Relaxed structures from a DFT study of the reaction NH3(g) → NH2* + H* (dissociative adsorption) at the two atoms of one dimer (bare Ge and bare Ge) on clean Ge(001)-2×1

They can include metastable forms and reference structures, such as a clean host or a free molecule. Learned potentials proposed many of the starting structures, and made any amorphous part.

A slab (Ge112H35N), relaxed in r2SCAN+rVV10 with the first 64 atoms held:
148
Lattice="16.001 0 0 0 16.001 0 0 0 25" pbc="T T F"
H 2 0.829 6
H 6 0.829 6
H 10.001 0.829 6
H 14.001 0.829 6
H 2 3.171 6
H 6 3.171 6
H 10.001 3.171 6
H 14.001 3.171 6
H 2 4.829 6
H 6 4.829 6
H 10.001 4.829 6
H 14.001 4.829 6
H 2 7.171 6
H 6 7.171 6
H 10.001 7.171 6
H 14.001 7.171 6
H 2 8.83 6
H 6 8.83 6
H 10.001 8.83 6
H 14.001 8.83 6
H 2 11.172 6
H 6 11.172 6
H 10.001 11.172 6
H 14.001 11.172 6
H 2 12.83 6
H 6 12.83 6
H 10.001 12.83 6
H 14.001 12.83 6
H 2 15.172 6
H 6 15.172 6
H 10.001 15.172 6
H 14.001 15.172 6
Ge 2 2 7
Ge 6 2 7
Ge 10.001 2 7
Ge 14.001 2 7
Ge 2 6 7
Ge 6 6 7
Ge 10.001 6 7
Ge 14.001 6 7
Ge 2 10.001 7
Ge 6 10.001 7
Ge 10.001 10.001 7
Ge 14.001 10.001 7
Ge 2 14.001 7
Ge 6 14.001 7
Ge 10.001 14.001 7
Ge 14.001 14.001 7
Ge 0 2 8.414
Ge 4 2 8.414
Ge 8.001 2 8.414
Ge 12.001 2 8.414
Ge 0 6 8.414
Ge 4 6 8.414
Ge 8.001 6 8.414
Ge 12.001 6 8.414
Ge 0 10.001 8.414
Ge 4 10.001 8.414
Ge 8.001 10.001 8.414
Ge 12.001 10.001 8.414
Ge 0 14.001 8.414
Ge 4 14.001 8.414
Ge 8.001 14.001 8.414
Ge 12.001 14.001 8.414
Ge 4.066 0 9.826
Ge 12.057 -0.001 9.824
Ge 15.988 0 9.824
Ge 4.018 4 9.824
Ge 7.941 4 9.823
Ge 12.012 4 9.822
Ge 15.939 4 9.822
Ge 4.065 8 9.826
Ge 7.982 8.004 9.821
Ge 12.057 8.001 9.824
Ge 15.988 8.001 9.824
Ge 4.016 12 9.826
Ge 7.941 12.001 9.826
Ge 12.012 12 9.824
Ge 15.937 12.001 9.825
Ge 7.983 15.998 9.821
Ge 2.033 -0.001 11.145
Ge 1.971 3.999 11.14
Ge 9.969 3.998 11.145
Ge 2.033 8.001 11.145
Ge 10.021 8.001 11.141
Ge 1.968 12 11.144
Ge 10.021 15.999 11.142
Ge 9.972 11.999 11.152
Ge 6.033 0.004 11.335
Ge 14.029 -0.001 11.325
Ge 5.975 4 11.33
Ge 13.972 4 11.324
Ge 6.033 7.997 11.335
Ge 14.029 8.002 11.325
Ge 5.974 12.001 11.333
Ge 13.968 12.001 11.331
Ge 2.005 2.002 12.531
Ge 10.009 1.989 12.52
Ge 2.005 5.997 12.529
Ge 10.009 6.009 12.516
Ge 2.002 10 12.537
Ge 10.005 9.997 12.538
Ge 2.003 14 12.534
Ge 10.005 14.002 12.535
Ge 6.017 2.006 12.798
Ge 13.997 1.998 12.781
Ge 6.017 5.995 12.799
Ge 13.997 6.003 12.782
Ge 6.007 10 12.793
Ge 14.001 9.999 12.79
Ge 6.008 14.002 12.794
Ge 14.001 14.003 12.792
Ge 3.917 1.874 14.128
Ge 11.893 1.884 14.083
Ge 0.084 2.122 14.116
Ge 8.112 2.147 14.133
Ge 0.086 5.877 14.115
Ge 8.114 5.856 14.13
Ge 3.916 6.129 14.128
Ge 11.891 6.121 14.081
Ge 3.919 9.874 14.129
Ge 11.918 9.872 14.136
Ge 0.086 10.131 14.129
Ge 8.095 10.13 14.135
Ge 0.088 13.871 14.128
Ge 8.098 13.874 14.134
Ge 3.918 14.131 14.128
Ge 11.917 14.134 14.135
Ge 8.998 0.009 14.905
Ge 3.015 4.002 14.929
Ge 0.988 8.003 14.911
Ge 8.997 7.995 14.905
Ge 3.018 12.003 14.917
Ge 11.015 12.003 14.926
Ge 0.988 15.999 14.912
Ge 11.131 4.002 15.083
Ge 3.377 0.002 15.738
Ge 11.383 0.025 15.716
Ge 0.611 4 15.721
Ge 3.376 8.001 15.738
Ge 11.382 7.98 15.715
Ge 0.626 12.001 15.74
Ge 8.624 12.002 15.745
Ge 8.653 4.002 15.766
H 13.124 4.004 16.829
N 12.114 4.002 16.957
H 11.861 3.174 17.489
H 11.858 4.829 17.491

A slab (Ge112H35N), relaxed in r2SCAN+rVV10 with the first 64 atoms held:
148
Lattice="16.001 0 0 0 16.001 0 0 0 25" pbc="T T F"
H 2 0.829 6
H 6 0.829 6
H 10.001 0.829 6
H 14.001 0.829 6
H 2 3.171 6
H 6 3.171 6
H 10.001 3.171 6
H 14.001 3.171 6
H 2 4.829 6
H 6 4.829 6
H 10.001 4.829 6
H 14.001 4.829 6
H 2 7.171 6
H 6 7.171 6
H 10.001 7.171 6
H 14.001 7.171 6
H 2 8.83 6
H 6 8.83 6
H 10.001 8.83 6
H 14.001 8.83 6
H 2 11.172 6
H 6 11.172 6
H 10.001 11.172 6
H 14.001 11.172 6
H 2 12.83 6
H 6 12.83 6
H 10.001 12.83 6
H 14.001 12.83 6
H 2 15.172 6
H 6 15.172 6
H 10.001 15.172 6
H 14.001 15.172 6
Ge 2 2 7
Ge 6 2 7
Ge 10.001 2 7
Ge 14.001 2 7
Ge 2 6 7
Ge 6 6 7
Ge 10.001 6 7
Ge 14.001 6 7
Ge 2 10.001 7
Ge 6 10.001 7
Ge 10.001 10.001 7
Ge 14.001 10.001 7
Ge 2 14.001 7
Ge 6 14.001 7
Ge 10.001 14.001 7
Ge 14.001 14.001 7
Ge 0 2 8.414
Ge 4 2 8.414
Ge 8.001 2 8.414
Ge 12.001 2 8.414
Ge 0 6 8.414
Ge 4 6 8.414
Ge 8.001 6 8.414
Ge 12.001 6 8.414
Ge 0 10.001 8.414
Ge 4 10.001 8.414
Ge 8.001 10.001 8.414
Ge 12.001 10.001 8.414
Ge 0 14.001 8.414
Ge 4 14.001 8.414
Ge 8.001 14.001 8.414
Ge 12.001 14.001 8.414
Ge 4.068 0 9.825
Ge 12.059 -0.001 9.823
Ge 15.988 0 9.824
Ge 4.018 4 9.825
Ge 7.941 4.001 9.823
Ge 12.011 4 9.822
Ge 15.937 4.001 9.822
Ge 4.068 8 9.825
Ge 7.985 8.004 9.822
Ge 12.058 8.001 9.824
Ge 15.987 8.001 9.824
Ge 4.016 12 9.826
Ge 7.941 12.001 9.825
Ge 12.012 12 9.825
Ge 15.935 12.001 9.824
Ge 7.984 15.998 9.82
Ge 2.035 -0.001 11.142
Ge 10.023 0 11.14
Ge 1.969 4 11.139
Ge 9.969 4 11.146
Ge 2.034 8.001 11.142
Ge 10.023 8.001 11.143
Ge 1.967 12 11.142
Ge 9.971 12 11.152
Ge 6.034 0.004 11.334
Ge 14.029 -0.001 11.325
Ge 5.975 4 11.329
Ge 13.97 4 11.324
Ge 6.035 7.997 11.334
Ge 14.029 8.001 11.326
Ge 5.974 12.001 11.332
Ge 13.967 12.001 11.332
Ge 2.006 2.001 12.53
Ge 10.011 1.99 12.519
Ge 2.005 5.999 12.528
Ge 10.011 6.009 12.52
Ge 2.003 10 12.534
Ge 10.004 9.999 12.54
Ge 2.004 14 12.531
Ge 10.004 14.004 12.536
Ge 6.02 2.006 12.797
Ge 13.996 1.998 12.781
Ge 6.02 5.995 12.799
Ge 13.995 6.002 12.784
Ge 6.009 10 12.792
Ge 14 9.998 12.791
Ge 6.009 14.002 12.793
Ge 14.001 14.003 12.792
Ge 3.92 1.873 14.125
Ge 11.893 1.883 14.082
Ge 0.085 2.123 14.113
Ge 8.114 2.146 14.131
Ge 0.085 5.875 14.114
Ge 8.115 5.854 14.132
Ge 3.918 6.131 14.125
Ge 11.893 6.12 14.087
Ge 3.919 9.873 14.126
Ge 11.919 9.87 14.137
Ge 0.087 10.129 14.126
Ge 8.095 10.13 14.138
Ge 0.088 13.87 14.124
Ge 8.097 13.873 14.135
Ge 3.919 14.131 14.126
Ge 11.917 14.135 14.136
Ge 8.998 0.008 14.905
Ge 3.018 4.002 14.923
Ge 0.989 8 14.91
Ge 8.998 7.994 14.907
Ge 3.018 12.002 14.913
Ge 11.017 12.003 14.926
Ge 0.989 15.999 14.908
Ge 11.129 4 15.085
Ge 3.378 0.002 15.736
Ge 11.383 0.024 15.717
Ge 0.616 3.999 15.72
Ge 3.379 8.001 15.736
Ge 11.383 7.98 15.72
Ge 0.626 12 15.738
Ge 8.625 12.003 15.747
Ge 8.651 3.999 15.768
H 13.107 4.029 16.846
N 12.098 3.982 16.966
H 11.874 3.125 17.465
H 11.803 4.776 17.529
